Relaxed point defects in Ga2TiO5 (Cmcm)

Each is one defect in a periodic cell, named by the atoms that it adds and removes. Nearby atoms may have rearranged, and its site needn't be the most stable one. Unless it was free, the lattice is the bulk crystal's, which may come from another functional.

Ga in place of one O atom (Ga21O49Ti10, charge +2, atomic moments summing to 0.8 μB), loosely relaxed in r2SCAN:
80
Lattice="0 -9.8094 0 0 0 10 -9.0428 -4.9047 0" pbc="T T T"
Ga -9.002 -13.328 0.626
Ga -7.253 -8.425 0.558
Ga -3.618 -8.436 0.585
Ga -5.356 -3.503 0.563
O -3.483 -2.912 0.63
O -1.79 -7.898 0.697
Ga -1.779 -3.641 0.746
O -0.066 -2.909 0.667
O -7.194 -12.778 0.752
O -5.433 -7.892 0.753
O -7.25 -10.211 1.213
O -3.503 -10.239 1.151
O -1.814 -5.401 1.212
O -5.382 -5.307 1.22
O -0.049 -0.415 1.22
O -5.339 -12.233 2.413
O -9.013 -12.306 2.471
Ti -7.169 -11.553 2.469
Ti -3.572 -11.523 2.464
O -7.264 -7.355 2.465
O -3.617 -7.4 2.464
Ti -5.419 -6.674 2.486
Ti -1.825 -6.75 2.485
Ti -9.025 -6.632 2.526
O -1.775 -2.523 2.527
O -7.282 -10.308 3.834
O -3.632 -10.274 3.819
O -5.367 -5.389 3.813
O -1.753 -5.449 3.812
O -8.991 -5.319 3.891
Ga -8.997 -13.297 4.198
O -7.164 -12.86 4.175
O -5.414 -7.978 4.21
O -1.805 -7.992 4.18
O -3.569 -3.037 4.247
Ga -1.782 -3.656 4.334
O 0.001 -3.001 4.28
Ga -7.221 -8.518 4.436
Ga -3.605 -8.495 4.437
Ga -5.38 -3.603 4.432
Ga -3.661 -11.236 5.522
Ga -7.226 -11.225 5.594
Ga -8.942 -6.313 5.56
Ga -5.399 -6.266 5.559
Ga -1.787 -6.305 5.584
O -9.039 -11.946 5.708
O -5.418 -11.742 5.707
O -7.169 -6.853 5.73
O -3.603 -6.878 5.717
O -1.824 -1.812 5.85
O -1.771 -4.475 6.133
O -7.234 -9.426 6.189
O -5.415 -4.485 6.188
O -3.351 -9.426 6.265
Ga -1.537 -9.959 7.032
O -9.001 -7.488 7.429
O -7.175 -12.186 7.477
Ti -7.22 -8.107 7.488
O -5.42 -7.331 7.472
Ti -5.419 -3.171 7.503
Ti -1.788 -3.212 7.471
O -3.62 -2.516 7.488
Ti -9.033 -12.797 7.639
Ti -3.649 -7.891 7.563
O -1.85 -7.114 7.556
O -1.742 -1.396 8.697
O -7.193 -9.355 8.833
O -3.664 -9.277 8.795
O -5.431 -4.439 8.836
O -8.844 -14.189 8.857
O -1.786 -4.34 8.899
O -9.015 -11.611 9.248
O -7.236 -6.793 9.243
O -5.378 -11.681 9.267
O -3.648 -6.731 9.257
Ga -7.172 -11.136 9.437
Ga -3.58 -11.117 9.351
Ga -1.816 -6.2 9.409
Ga -9.004 -6.191 9.451
Ga -5.459 -6.208 9.472

Ga in place of one O atom (Ga21O49Ti10, charge +4, atomic moments summing to 0.7 μB), loosely relaxed in r2SCAN:
80
Lattice="0 -9.8094 0 0 0 10 -9.0428 -4.9047 0" pbc="T T T"
Ga -9.003 -13.329 0.615
Ga -7.237 -8.457 0.558
Ga -3.609 -8.437 0.552
Ga -5.35 -3.543 0.555
O -7.185 -12.806 0.689
O -5.43 -7.91 0.724
O -1.782 -7.913 0.687
Ga -1.775 -3.647 0.737
O -3.507 -2.947 0.679
O -0.033 -2.947 0.72
O -7.222 -10.242 1.195
O -3.579 -10.222 1.16
O -1.827 -5.414 1.211
O -9.022 -5.314 1.2
O -5.394 -5.332 1.192
O -9.005 -12.337 2.447
O -3.615 -7.423 2.449
O -5.337 -12.263 2.457
Ti -7.164 -11.57 2.465
Ti -3.581 -11.506 2.489
O -7.262 -7.344 2.511
Ti -1.826 -6.779 2.461
Ti -5.405 -6.663 2.475
Ti -9.013 -6.611 2.524
O -1.769 -2.49 2.504
O -7.27 -10.293 3.791
O -3.606 -10.258 3.836
O -1.747 -5.478 3.788
O -5.328 -5.345 3.769
O -9.026 -5.341 3.984
Ga -9.001 -13.3 4.165
O -7.173 -12.849 4.185
O -1.801 -7.966 4.203
O -5.406 -7.922 4.237
Ga -1.798 -3.713 4.222
O -3.503 -2.963 4.31
O -0.039 -3.028 4.262
Ga -7.206 -8.506 4.393
Ga -3.605 -8.473 4.416
Ga -5.352 -3.555 4.405
Ga -7.194 -11.205 5.533
Ga -9.003 -6.492 5.53
Ga -5.432 -6.235 5.497
Ga -3.622 -11.178 5.563
Ga -1.776 -6.283 5.562
O -9.012 -11.93 5.711
O -5.402 -11.72 5.709
O -7.209 -6.812 5.725
O -3.612 -6.791 5.738
O -1.745 -4.415 6.088
O -1.733 -1.455 6.118
O -7.249 -9.412 6.15
O -5.424 -4.469 6.154
O -3.455 -9.325 6.26
O -9.005 -7.469 7.423
O -3.583 -2.519 7.421
O -7.193 -12.251 7.486
Ti -7.231 -8.134 7.477
Ti -3.689 -7.814 7.472
O -5.45 -7.35 7.466
O -1.814 -7.115 7.51
Ti -5.377 -3.186 7.475
Ti -1.787 -3.241 7.487
Ti -9.007 -12.684 7.598
Ga -1.82 -9.917 7.56
O -0.056 -9.356 8.671
O -3.369 -9.331 8.713
O -7.212 -9.38 8.816
O -5.386 -4.453 8.806
O -1.78 -4.376 8.897
O -1.755 -1.57 8.904
O -9.018 -11.652 9.248
O -5.359 -11.687 9.219
O -7.236 -6.8 9.227
O -3.653 -6.788 9.229
Ga -7.147 -11.151 9.449
Ga -1.836 -6.221 9.423
Ga -3.597 -11.164 9.46
Ga -8.985 -6.266 9.479
Ga -5.463 -6.22 9.46

Ga in place of one O atom (Ga21O49Ti10, charge -2, atomic moments summing to 0.8 μB), loosely relaxed in r2SCAN:
80
Lattice="0 -9.8094 0 0 0 10 -9.0428 -4.9047 0" pbc="T T T"
Ga -7.279 -8.54 0.516
Ga -0.001 -8.468 0.465
Ga -1.764 -3.634 0.511
Ga -3.671 -8.473 0.604
Ga -5.372 -3.569 0.605
O -7.233 -12.867 0.75
O -1.809 -7.962 0.745
O -5.519 -7.951 0.754
O -3.523 -3.049 0.76
O 0 -3.215 0.949
O 0.001 -0.514 1.073
O -7.129 -10.298 1.177
O -3.531 -10.267 1.22
O -5.516 -5.362 1.218
O -1.908 -5.393 1.168
O -5.38 -12.275 2.4
O -3.665 -7.362 2.391
Ti 0.001 -1.818 2.417
Ti -7.208 -11.614 2.5
Ti -3.613 -11.575 2.518
O -0.001 -7.331 2.462
Ti -5.431 -6.669 2.516
Ti -1.839 -6.708 2.495
O -7.226 -7.367 2.585
O -1.816 -2.456 2.59
O 0 -0.491 3.706
O -7.259 -10.297 3.801
O -3.736 -10.286 3.841
O -5.321 -5.381 3.839
O -1.792 -5.394 3.797
O -7.212 -12.978 3.997
O -1.836 -8.084 3.982
Ga -0.002 -8.498 4.226
Ga -7.211 -8.463 4.35
O -5.379 -7.921 4.256
Ga -1.831 -3.557 4.346
O -3.663 -3.02 4.253
O 0.001 -3.027 4.285
Ga -3.594 -8.504 4.494
Ga -5.449 -3.599 4.487
Ga -0.004 -1.241 5.507
Ga -7.394 -11.159 5.616
Ga -3.709 -11.189 5.607
Ga -5.337 -6.287 5.608
Ga -1.639 -6.261 5.611
O -7.204 -6.71 5.699
O -1.845 -1.809 5.694
O -5.525 -11.778 5.766
O -3.515 -6.87 5.763
O -0.001 -9.201 5.995
O -7.037 -9.25 6.116
O -1.976 -4.347 6.115
O -3.622 -9.401 6.221
O -5.41 -4.497 6.218
Ti -9.041 -12.638 7.241
O -0.007 -2.135 7.348
Ti -7.273 -7.901 7.369
Ti -1.779 -2.999 7.372
Ti -3.618 -8.066 7.549
O -5.425 -7.278 7.522
Ti -5.424 -3.168 7.548
O -3.616 -2.374 7.522
Ga -9.029 -10.042 7.71
O -7.133 -12.377 7.817
O -1.908 -7.457 7.812
O -0.006 -9.206 8.708
O -7.319 -9.423 8.774
O -1.714 -4.515 8.763
O -3.71 -9.401 8.865
O -5.337 -4.498 8.866
O -7.328 -6.847 9.238
O -1.717 -1.943 9.243
Ga 0 -1.139 9.199
O -9.04 -11.548 9.322
O -5.32 -11.743 9.359
Ga -3.539 -11.176 9.449
O -3.721 -6.835 9.356
Ga -5.504 -6.274 9.446
Ga -7.134 -11.261 9.497
Ga -1.905 -6.354 9.488

Ga in place of one Ti atom (Ga21O50Ti9, charge -1), loosely relaxed in r2SCAN:
80
Lattice="0 -9.8094 0 0 0 10 -9.0428 -4.9047 0" pbc="T T T"
Ga -7.236 -8.451 0.613
Ga -3.609 -8.469 0.576
Ga -0.001 -8.497 0.597
Ga -5.435 -3.565 0.575
Ga -1.805 -3.541 0.617
O -7.235 -12.817 0.747
O -5.412 -7.919 0.727
O -1.809 -7.913 0.748
O -3.634 -3.014 0.723
O -9.039 -7.926 0.773
O -7.216 -10.263 1.191
O -3.617 -10.267 1.182
O -9.04 -5.364 1.155
O -5.429 -5.362 1.182
O -1.828 -5.356 1.193
O -5.42 -12.286 2.499
Ti -7.229 -11.574 2.498
Ti -3.602 -11.579 2.497
O -7.203 -7.402 2.505
O -3.622 -7.379 2.497
O -0.001 -7.349 2.499
Ti -5.442 -6.674 2.498
Ti -1.815 -6.668 2.499
O -1.84 -2.498 2.492
Ga 0 -1.765 2.499
O -7.218 -10.261 3.803
O -3.615 -10.267 3.813
O -5.428 -5.361 3.813
O -1.829 -5.357 3.807
O -0.006 -0.459 3.843
O -7.235 -12.817 4.25
O -0.002 -3.021 4.227
O -5.411 -7.919 4.272
O -1.809 -7.912 4.25
O -3.629 -3.014 4.27
Ga -3.609 -8.469 4.419
Ga -0.001 -8.496 4.399
Ga -7.238 -8.449 4.382
Ga -5.433 -3.562 4.418
Ga -1.806 -3.544 4.385
Ga 0 -1.334 5.527
Ga -3.614 -11.161 5.581
Ga -7.241 -11.146 5.573
Ga -5.428 -6.255 5.582
Ga -1.805 -6.242 5.577
O -0.001 -6.786 5.74
O -5.431 -11.687 5.759
O -7.235 -6.793 5.761
O -3.613 -6.782 5.763
O -1.807 -1.889 5.764
O -9.041 -14.252 6.198
O -3.605 -9.356 6.187
O -7.235 -9.349 6.174
O -5.434 -4.45 6.186
O -1.805 -4.444 6.176
O -7.235 -12.244 7.497
Ti -7.244 -8.047 7.497
Ti -3.612 -8.042 7.498
Ti 0.001 -8.05 7.498
O -5.421 -7.353 7.497
O -1.808 -7.342 7.497
Ti -5.43 -3.136 7.497
Ti -1.797 -3.142 7.501
O 0 -2.458 7.502
O -3.622 -2.446 7.5
O -9.041 -14.252 8.797
O -3.606 -9.357 8.808
O -7.237 -9.349 8.822
O -5.436 -4.451 8.807
O -1.805 -4.444 8.824
O -5.432 -11.687 9.233
O -7.233 -6.794 9.233
O -3.613 -6.783 9.234
O -1.806 -1.889 9.239
O -0.002 -6.787 9.257
Ga -3.615 -11.163 9.413
Ga -7.241 -11.147 9.42
Ga -5.428 -6.255 9.414
Ga -1.805 -6.241 9.423
Ga -9.039 -6.239 9.471

Ti in place of one O atom (Ga20O49Ti11, charge +2), loosely relaxed in r2SCAN:
80
Lattice="0 -9.8094 0 0 0 10 -9.0428 -4.9047 0" pbc="T T T"
Ga -3.596 -8.492 0.548
Ga -5.449 -3.589 0.547
Ga -7.221 -8.458 0.563
Ga -1.819 -3.548 0.57
O -7.276 -12.792 0.706
O -5.399 -7.932 0.695
O -1.768 -7.887 0.706
O -3.644 -3.029 0.697
Ga -0.001 -8.552 0.772
O -9.041 -7.94 0.768
O -3.597 -10.282 1.186
O -7.187 -10.246 1.18
O -5.453 -5.377 1.181
O -1.856 -5.34 1.172
O -0.004 -0.521 1.242
O -5.444 -12.292 2.516
Ti -3.613 -11.587 2.501
Ti -7.205 -11.539 2.509
O -7.204 -7.451 2.481
O -3.599 -7.384 2.515
O -0.001 -7.4 2.471
Ti -9.041 -6.837 2.503
Ti -5.431 -6.679 2.497
Ti -1.839 -6.63 2.508
O -1.837 -2.546 2.48
O -7.251 -10.282 3.845
O -3.582 -10.286 3.801
O -5.461 -5.382 3.803
O -1.788 -5.377 3.847
O 0.001 -0.552 3.774
O -7.304 -12.834 4.25
Ga -0.002 -8.588 4.197
O -9.042 -7.97 4.193
O -1.743 -7.931 4.243
O -5.423 -7.949 4.3
O -3.616 -3.051 4.291
Ga -7.237 -8.492 4.45
Ga -3.596 -8.482 4.431
Ga -5.446 -3.58 4.43
Ga -1.803 -3.588 4.448
Ga -7.357 -11.273 5.562
Ga -3.661 -11.2 5.575
Ga -1.661 -6.371 5.565
Ga -5.377 -6.297 5.582
Ga -9.04 -6.17 5.559
O -5.485 -11.721 5.706
O -7.255 -6.829 5.72
O -3.543 -6.81 5.721
O -1.787 -1.923 5.718
O -0.002 -9.229 6.074
O -3.605 -9.399 6.172
O -5.435 -4.494 6.176
O -7.514 -9.391 6.266
O -1.513 -4.472 6.277
O -7.261 -12.303 7.431
O -3.63 -2.443 7.449
Ti -3.624 -8.08 7.467
Ti -0.004 -8.13 7.537
Ti -7.354 -7.809 7.499
O -5.421 -7.359 7.458
O -1.79 -7.424 7.468
Ti 0.001 -5.075 7.489
Ti -5.425 -3.17 7.465
Ti -1.706 -2.887 7.503
O -0.005 -1.937 7.516
O -7.48 -9.369 8.747
O -1.551 -4.455 8.737
O -3.595 -9.377 8.804
O -5.45 -4.47 8.798
O -9.035 -14.179 8.934
O -9.04 -11.461 8.976
O -5.448 -11.702 9.204
O -3.598 -6.79 9.205
O -7.233 -6.811 9.274
O -1.817 -1.905 9.276
Ga -3.652 -11.166 9.417
Ga -5.398 -6.267 9.404
Ga -7.206 -11.176 9.476
Ga -1.836 -6.276 9.471
Ga -0.001 -1.296 9.477

Ti in place of one O atom (Ga20O49Ti11, charge +4), loosely relaxed in r2SCAN:
80
Lattice="0 -9.8094 0 0 0 10 -9.0428 -4.9047 0" pbc="T T T"
Ga -3.579 -8.464 0.562
Ga -7.215 -8.443 0.605
Ga -5.465 -3.561 0.56
Ga -1.827 -3.538 0.609
O -7.307 -12.767 0.676
O -5.393 -7.901 0.701
O -1.736 -7.863 0.676
O -3.651 -2.997 0.701
O 0 -3.006 0.709
Ga 0 -8.583 0.773
O -3.603 -10.252 1.203
O -7.236 -10.236 1.185
O -5.444 -5.348 1.201
O -1.806 -5.331 1.185
O 0.001 -0.54 1.222
O -5.474 -12.276 2.516
Ti -3.625 -11.576 2.498
Ti -7.238 -11.53 2.521
O -7.214 -7.46 2.479
O -3.569 -7.371 2.515
O 0.001 -7.435 2.487
Ti -5.418 -6.672 2.496
Ti -1.805 -6.626 2.521
O -1.828 -2.554 2.477
Ti 0 -1.902 2.493
O -3.563 -10.261 3.785
O -9.042 -5.473 3.786
O -5.481 -5.357 3.784
O -7.269 -10.276 3.872
O -1.773 -5.373 3.871
Ga -9.041 -13.526 4.237
O 0.001 -3.03 4.242
O -7.327 -12.798 4.311
O -5.424 -7.932 4.274
O -1.715 -7.896 4.31
O -3.616 -3.027 4.273
Ga -7.234 -8.475 4.393
Ga -3.59 -8.461 4.415
Ga -5.451 -3.556 4.412
Ga -1.806 -3.573 4.399
Ga -3.666 -11.165 5.524
Ga -5.375 -6.261 5.522
Ga -7.294 -11.259 5.587
Ga -1.743 -6.356 5.589
Ga 0.001 -1.384 5.562
O -5.462 -11.702 5.713
O -3.578 -6.797 5.718
O -7.217 -6.842 5.776
O -1.824 -1.933 5.777
O -9.039 -14.244 6.103
O -3.611 -9.388 6.16
O -5.43 -4.483 6.159
O -7.58 -9.378 6.294
O -1.472 -4.468 6.293
O -7.279 -12.346 7.379
O -1.766 -7.451 7.385
Ti 0 -8.212 7.526
Ti -3.57 -8.101 7.467
Ti -7.144 -7.819 7.526
O -5.373 -7.368 7.47
Ti -0.002 -5.018 7.469
Ti -5.473 -3.195 7.465
Ti -1.897 -2.909 7.528
O -3.671 -2.464 7.463
O 0 -2.369 7.526
O -7.465 -9.338 8.736
O -1.571 -4.431 8.735
O -3.592 -9.362 8.815
O -5.45 -4.457 8.811
O -9.041 -14.248 8.912
O 0 -6.493 8.852
O -5.472 -11.681 9.194
O -7.193 -6.782 9.217
O -3.572 -6.773 9.195
O -1.853 -1.877 9.219
Ga -7.219 -11.159 9.493
Ga -3.69 -11.133 9.467
Ga -1.823 -6.256 9.493
Ga -5.356 -6.229 9.464
Ga -0.001 -1.381 9.451

Ti in place of one O atom (Ga20O49Ti11, charge +6), loosely relaxed in r2SCAN:
80
Lattice="0 -9.8094 0 0 0 10 -9.0428 -4.9047 0" pbc="T T T"
Ga -8.95 -13.41 0.418
Ga -7.195 -8.448 0.517
Ga -3.638 -8.422 0.54
Ga -5.497 -3.536 0.55
Ga -1.816 -3.527 0.528
O -9.026 -7.881 0.75
O -5.411 -7.908 0.759
O -3.637 -2.958 0.801
O -7.332 -12.864 1.04
O -7.327 -10.243 1.144
O -1.757 -5.365 1.103
O -1.577 -8.076 1.232
O -5.423 -5.311 1.178
O -3.205 -10.169 1.283
O -0.267 -0.464 1.281
O -5.383 -12.063 2.5
Ti -3.592 -11.704 2.5
Ti -7.084 -11.453 2.5
Ti -1.684 -9.603 2.501
O -7.192 -7.395 2.5
O -3.661 -7.273 2.498
Ti -8.944 -6.898 2.5
Ti -5.458 -6.585 2.499
Ti -2.019 -6.471 2.5
O -1.778 -2.48 2.5
O -3.206 -10.17 3.719
O -0.268 -0.464 3.72
O -1.581 -8.077 3.771
O -5.425 -5.311 3.82
O -7.323 -10.242 3.856
O -1.756 -5.365 3.897
O -7.333 -12.864 3.959
O -9.026 -7.882 4.249
O -5.41 -7.907 4.241
O -3.637 -2.959 4.198
Ga -5.498 -3.536 4.45
Ga -7.195 -8.447 4.483
Ga -3.637 -8.423 4.461
Ga -1.816 -3.527 4.472
Ga -8.951 -13.409 4.583
O -5.494 -11.723 5.628
Ga -3.648 -11.176 5.629
Ga -7.266 -11.066 5.64
O -3.494 -6.865 5.627
Ga -5.37 -6.249 5.565
Ga -0.001 -1.406 5.641
O -0.015 -6.86 5.721
O -7.205 -6.777 5.737
Ga -1.768 -6.136 5.748
O -1.833 -1.897 5.755
O -9.018 -14.319 6.204
O -3.632 -9.375 6.155
O -7.231 -9.307 6.226
O -5.408 -4.45 6.186
O -1.822 -4.377 6.221
Ti -9.023 -12.972 7.5
O -7.257 -12.218 7.5
Ti -3.597 -8.099 7.5
Ti -7.192 -7.962 7.5
O -9.036 -7.276 7.5
O -5.321 -7.28 7.5
O -1.79 -7.292 7.5
Ti -5.451 -3.18 7.5
Ti -1.829 -3.027 7.5
O -3.69 -2.348 7.5
O -9.018 -14.319 8.796
O -3.63 -9.375 8.846
O -7.232 -9.308 8.774
O -5.409 -4.451 8.813
O -1.823 -4.377 8.779
O -1.832 -1.897 9.244
O -0.016 -6.861 9.278
O -7.206 -6.777 9.262
Ga -1.768 -6.136 9.252
O -5.494 -11.723 9.371
Ga -3.648 -11.176 9.37
Ga -7.266 -11.066 9.36
O -3.494 -6.865 9.373
Ga -5.37 -6.249 9.434
Ga -0.001 -1.406 9.359

Ti in place of one O atom (Ga20O49Ti11, charge -2), loosely relaxed in r2SCAN:
80
Lattice="0 -9.8094 0 0 0 10 -9.0428 -4.9047 0" pbc="T T T"
Ga -9.041 -13.074 0.369
Ga -7.202 -8.467 0.59
Ga -3.632 -8.402 0.632
Ga -1.829 -3.557 0.585
Ga -5.408 -3.489 0.64
O -7.186 -12.672 0.746
O -5.43 -7.828 0.739
O -1.869 -7.756 0.722
O -3.6 -2.926 0.739
O -9.039 -8.447 1.04
O -6.9 -10.211 1.189
O -9.039 -5.923 1.196
O -2.139 -5.302 1.184
O -3.503 -10.2 1.271
O -5.518 -5.292 1.278
Ga -0.087 -9.269 2.418
O -5.346 -12.277 2.5
O -3.686 -7.367 2.509
Ti -9.036 -7.182 2.533
Ti -1.862 -6.52 2.547
Ti -3.621 -11.555 2.563
Ti -7.181 -11.435 2.555
O -7.137 -7.523 2.607
Ti -5.414 -6.646 2.568
O -1.895 -2.621 2.611
O -9.041 -11.496 2.673
O -0.007 -0.727 3.749
O -7.262 -13.009 3.941
O -3.675 -10.258 3.877
O -6.927 -10.245 3.909
O -1.758 -8.134 3.911
O -5.365 -5.351 3.884
O -2.113 -5.342 3.905
O -9.037 -8.197 4.275
O -5.348 -7.868 4.388
O -3.685 -2.962 4.386
Ga -7.148 -8.463 4.492
Ga -3.542 -8.446 4.467
Ga -1.885 -3.56 4.49
Ga -5.487 -3.541 4.476
Ti -9.032 -12.9 4.804
Ga -3.666 -11.155 5.641
Ga -5.367 -6.254 5.642
Ga -9.041 -6.187 5.591
Ga -7.369 -11.108 5.72
O -7.259 -6.783 5.714
Ga -1.655 -6.208 5.718
O -1.78 -1.882 5.717
O -5.524 -11.721 5.826
O -3.503 -6.819 5.816
O -9.034 -14.234 6.161
O -3.546 -9.354 6.239
O -5.475 -4.451 6.247
O -7.194 -9.305 6.266
O -1.833 -4.403 6.263
Ti -9.035 -12.717 7.359
Ti -7.227 -7.975 7.524
O -5.46 -7.279 7.47
O -9.04 -7.224 7.514
Ti -1.806 -3.071 7.522
O -3.576 -2.366 7.489
Ti -3.603 -7.982 7.55
Ti -5.432 -3.082 7.557
O -7.173 -12.242 7.776
O -1.859 -7.334 7.766
O -9.041 -14.135 8.835
O -7.212 -9.299 8.823
O -1.819 -4.394 8.819
O -3.628 -9.307 8.886
O -5.421 -4.401 8.895
O -5.318 -11.614 9.236
O -3.726 -6.698 9.207
O -9.041 -11.459 9.324
O -7.29 -6.793 9.32
Ga -9.038 -6.078 9.285
O -1.741 -1.888 9.318
Ga -7.142 -11.098 9.449
Ga -1.9 -6.192 9.439
Ga -3.553 -11.085 9.507
Ga -5.483 -6.175 9.519

Ti in place of one O atom (Ga20O49Ti11, charge +3, atomic moments summing to 0.9 μB), loosely relaxed in r2SCAN:
80
Lattice="0 -9.8094 0 0 0 10 -9.0428 -4.9047 0" pbc="T T T"
Ga -3.587 -8.478 0.559
Ga -7.217 -8.447 0.586
Ga -5.457 -3.574 0.557
Ga -1.824 -3.543 0.591
O -7.289 -12.78 0.693
O -5.394 -7.917 0.704
O -1.752 -7.878 0.689
O -3.651 -3.013 0.703
O 0.001 -3.017 0.731
Ga -9.041 -13.474 0.765
O -3.599 -10.266 1.198
O -7.213 -10.236 1.184
O -5.452 -5.36 1.196
O -1.829 -5.335 1.176
O -0.001 -0.533 1.227
O -5.459 -12.281 2.516
Ti -3.619 -11.583 2.501
Ti -7.222 -11.534 2.512
O -7.209 -7.453 2.481
O -3.586 -7.374 2.512
O 0 -7.418 2.477
Ti -5.424 -6.676 2.499
Ti -1.822 -6.629 2.51
O -1.833 -2.55 2.478
Ti 0 -1.915 2.498
O -7.256 -10.272 3.849
O -3.579 -10.269 3.792
O -9.042 -5.471 3.787
O -5.465 -5.366 3.795
O -1.784 -5.371 3.849
Ga -0.002 -8.608 4.215
O 0 -3.044 4.225
O -7.315 -12.819 4.275
O -5.42 -7.936 4.288
O -1.732 -7.919 4.267
O -3.618 -3.034 4.283
Ga -7.234 -8.478 4.428
Ga -3.592 -8.469 4.423
Ga -5.45 -3.564 4.421
Ga -1.807 -3.58 4.432
Ga -3.674 -11.175 5.542
Ga -5.361 -6.274 5.546
Ga -7.344 -11.265 5.557
Ga -1.678 -6.367 5.561
Ga -9.042 -6.238 5.575
O -5.485 -11.707 5.711
O -3.546 -6.8 5.722
O -7.224 -6.83 5.751
O -1.817 -1.924 5.751
O -0.004 -9.289 6.091
O -3.611 -9.388 6.167
O -5.429 -4.484 6.169
O -7.514 -9.371 6.278
O -1.523 -4.456 6.284
O -7.273 -12.318 7.408
O -1.777 -7.434 7.443
Ti -0.002 -8.173 7.533
Ti -3.589 -8.085 7.469
Ti -7.212 -7.833 7.506
O -5.397 -7.353 7.464
Ti 0 -5.079 7.464
Ti -5.459 -3.178 7.466
Ti -1.839 -2.921 7.51
O -3.651 -2.441 7.459
O -0.003 -2.175 7.514
O -7.469 -9.351 8.736
O -1.564 -4.441 8.73
O -3.597 -9.367 8.81
O -5.453 -4.46 8.806
O -9.034 -14.226 8.915
O -9.038 -11.445 8.938
O -5.46 -11.687 9.199
O -7.205 -6.808 9.245
O -3.588 -6.778 9.203
O -1.841 -1.901 9.246
Ga -5.378 -6.243 9.448
Ga -7.214 -11.165 9.493
Ga -3.672 -11.147 9.453
Ga -9.041 -6.256 9.451
Ga -1.828 -6.268 9.484

Ti in place of one O atom (Ga20O49Ti11, charge +5, atomic moments summing to 0.9 μB), loosely relaxed in r2SCAN:
80
Lattice="0 -9.8094 0 0 0 10 -9.0428 -4.9047 0" pbc="T T T"
Ga -8.96 -13.416 0.433
Ga -7.196 -8.438 0.528
Ga -3.631 -8.416 0.532
Ga -1.808 -3.558 0.536
Ga -5.488 -3.52 0.556
O -9.024 -7.876 0.716
O -5.411 -7.896 0.757
O -3.629 -2.956 0.771
O -7.33 -12.86 1.042
O -7.319 -10.237 1.145
O -1.753 -5.393 1.095
O -1.607 -8.057 1.187
O -5.429 -5.302 1.18
O -3.247 -10.173 1.26
O -0.254 -0.475 1.272
O -5.345 -12.037 2.499
Ti -7.043 -11.454 2.501
Ti -1.719 -9.597 2.501
O -7.217 -7.396 2.501
O -3.677 -7.261 2.498
Ti -9.008 -6.904 2.5
Ti -5.485 -6.583 2.499
Ti -2.024 -6.496 2.5
O -1.761 -2.757 2.5
Ti -3.499 -1.907 2.5
O -3.247 -10.174 3.741
O -0.255 -0.474 3.729
O -1.611 -8.057 3.816
O -5.43 -5.301 3.819
O -7.315 -10.237 3.856
O -1.752 -5.393 3.905
O -7.333 -12.862 3.952
O -5.409 -7.895 4.243
O -3.63 -2.957 4.229
O -9.024 -7.876 4.284
Ga -5.49 -3.521 4.442
Ga -7.195 -8.437 4.471
Ga -3.63 -8.417 4.47
Ga -1.808 -3.559 4.463
Ga -8.961 -13.415 4.568
O -5.498 -11.713 5.633
Ga -3.646 -11.17 5.602
Ga -7.266 -11.053 5.637
O -3.503 -6.853 5.645
Ga -5.372 -6.235 5.566
Ga -0.001 -1.402 5.626
O -0.006 -6.858 5.723
O -7.199 -6.764 5.745
Ga -1.764 -6.144 5.746
O -1.832 -1.89 5.77
O -9.007 -14.314 6.203
O -3.641 -9.372 6.166
O -7.228 -9.296 6.224
O -5.412 -4.438 6.184
O -1.815 -4.381 6.224
Ti -9.013 -12.972 7.5
O -7.253 -12.206 7.501
Ti -3.603 -8.091 7.5
Ti -7.195 -7.95 7.501
O -9.034 -7.275 7.5
O -5.326 -7.274 7.501
O -1.783 -7.299 7.499
Ti -5.446 -3.164 7.5
Ti -1.832 -3.017 7.5
O -3.692 -2.351 7.499
O -9.008 -14.314 8.797
O -3.639 -9.371 8.835
O -7.229 -9.297 8.776
O -5.412 -4.438 8.814
O -1.817 -4.381 8.776
O -1.832 -1.89 9.23
O -0.007 -6.859 9.276
O -7.2 -6.764 9.254
Ga -1.764 -6.144 9.253
O -5.497 -11.712 9.366
Ga -3.646 -11.169 9.398
Ga -7.267 -11.055 9.366
O -3.503 -6.853 9.356
Ga -5.372 -6.235 9.433
Ga -0.002 -1.402 9.374
